Relaxed structures from a DFT study of the reaction Ga (adatom) + Sb (top layer) → Ga (top layer) + Sb (adatom) (incorporation of an adatom) on clean Si(001)-2×1, with its top layer of Sb

They can include metastable forms, forms that only their symmetry keeps from distorting, and reference structures, such as a clean host or a free molecule. Many lattices were held, and may come from another functional. Learned potentials proposed many of the starting structures, and made any amorphous part.

A slab (1 Ga, 32 H, 16 Sb and 96 Si atoms, net moment 1 μB), relaxed in r2SCAN+rVV10 with the first 64 atoms held:
145
Lattice="15.3748 0 0 0 15.3748 0 0 0 25" pbc="T T F"
H 1.922 0.789 6
H 5.766 0.789 6
H 9.609 0.789 6
H 13.453 0.789 6
H 1.922 3.055 6
H 5.766 3.055 6
H 9.609 3.055 6
H 13.453 3.055 6
H 1.922 4.633 6
H 5.766 4.633 6
H 9.609 4.633 6
H 13.453 4.633 6
H 1.922 6.899 6
H 5.766 6.899 6
H 9.609 6.899 6
H 13.453 6.899 6
H 1.922 8.476 6
H 5.766 8.476 6
H 9.609 8.476 6
H 13.453 8.476 6
H 1.922 10.742 6
H 5.766 10.742 6
H 9.609 10.742 6
H 13.453 10.742 6
H 1.922 12.32 6
H 5.766 12.32 6
H 9.609 12.32 6
H 13.453 12.32 6
H 1.922 14.586 6
H 5.766 14.586 6
H 9.609 14.586 6
H 13.453 14.586 6
Si 1.922 1.922 6.968
Si 5.766 1.922 6.968
Si 9.609 1.922 6.968
Si 13.453 1.922 6.968
Si 1.922 5.766 6.968
Si 5.766 5.766 6.968
Si 9.609 5.766 6.968
Si 13.453 5.766 6.968
Si 1.922 9.609 6.968
Si 5.766 9.609 6.968
Si 9.609 9.609 6.968
Si 13.453 9.609 6.968
Si 1.922 13.453 6.968
Si 5.766 13.453 6.968
Si 9.609 13.453 6.968
Si 13.453 13.453 6.968
Si 0 1.922 8.327
Si 3.844 1.922 8.327
Si 7.687 1.922 8.327
Si 11.531 1.922 8.327
Si 0 5.766 8.327
Si 3.844 5.766 8.327
Si 7.687 5.766 8.327
Si 11.531 5.766 8.327
Si 0 9.609 8.327
Si 3.844 9.609 8.327
Si 7.687 9.609 8.327
Si 11.531 9.609 8.327
Si 0 13.453 8.327
Si 3.844 13.453 8.327
Si 7.687 13.453 8.327
Si 11.531 13.453 8.327
Si 3.873 0 9.683
Si 7.66 0 9.684
Si 11.557 0 9.684
Si 15.344 0 9.683
Si 3.867 3.84 9.675
Si 7.667 3.846 9.687
Si 11.556 3.845 9.683
Si 15.352 3.84 9.674
Si 3.87 7.687 9.682
Si 7.658 7.687 9.684
Si 11.55 7.687 9.689
Si 15.343 7.687 9.681
Si 3.868 11.535 9.675
Si 7.668 11.529 9.687
Si 11.556 11.53 9.683
Si 15.353 11.535 9.673
Si 1.921 0 10.965
Si 9.609 0 10.974
Si 1.921 3.842 10.964
Si 9.616 3.86 10.989
Si 1.918 7.687 10.964
Si 9.598 7.687 10.984
Si 1.921 11.532 10.963
Si 9.617 11.515 10.989
Si 5.767 0 11.113
Si 13.449 0 11.114
Si 5.758 3.832 11.094
Si 13.461 3.83 11.091
Si 5.765 7.687 11.109
Si 13.45 7.688 11.11
Si 5.758 11.543 11.093
Si 13.462 11.545 11.09
Si 1.921 1.921 12.284
Si 9.608 1.926 12.295
Si 1.914 5.765 12.282
Si 9.592 5.784 12.335
Si 1.915 9.61 12.282
Si 9.593 9.59 12.335
Si 9.608 13.448 12.295
Si 1.921 13.453 12.284
Si 5.766 1.922 12.509
Si 13.451 1.923 12.508
Si 5.748 5.744 12.48
Si 13.46 5.74 12.481
Si 5.748 9.631 12.479
Si 13.461 9.636 12.479
Si 5.766 13.452 12.508
Si 13.451 13.452 12.508
Si 0.107 1.922 13.734
Si 3.734 1.922 13.735
Si 7.793 1.925 13.747
Si 11.423 1.93 13.746
Si 0.101 5.762 13.732
Si 3.732 5.76 13.723
Si 11.457 5.755 13.742
Si 0.101 9.613 13.731
Si 3.733 9.614 13.723
Si 11.46 9.622 13.741
Si 7.793 13.448 13.747
Si 11.423 13.444 13.747
Si 0.107 13.453 13.734
Si 3.735 13.452 13.735
Si 7.731 5.717 13.76
Si 7.731 9.654 13.757
Ga 8.153 7.686 14.981
Sb 0.441 0 15.424
Sb 3.4 0 15.425
Sb 8.13 -0.001 15.427
Sb 11.089 0 15.432
Sb 0.438 3.844 15.425
Sb 3.395 3.847 15.422
Sb 11.078 3.852 15.449
Sb 0.445 7.688 15.423
Sb 3.421 7.687 15.404
Sb 11.879 7.689 15.394
Sb 0.439 11.531 15.425
Sb 3.396 11.528 15.422
Sb 11.077 11.523 15.449
Sb 8.125 3.828 15.46
Sb 8.125 11.544 15.459
Sb 9.588 7.722 17.116
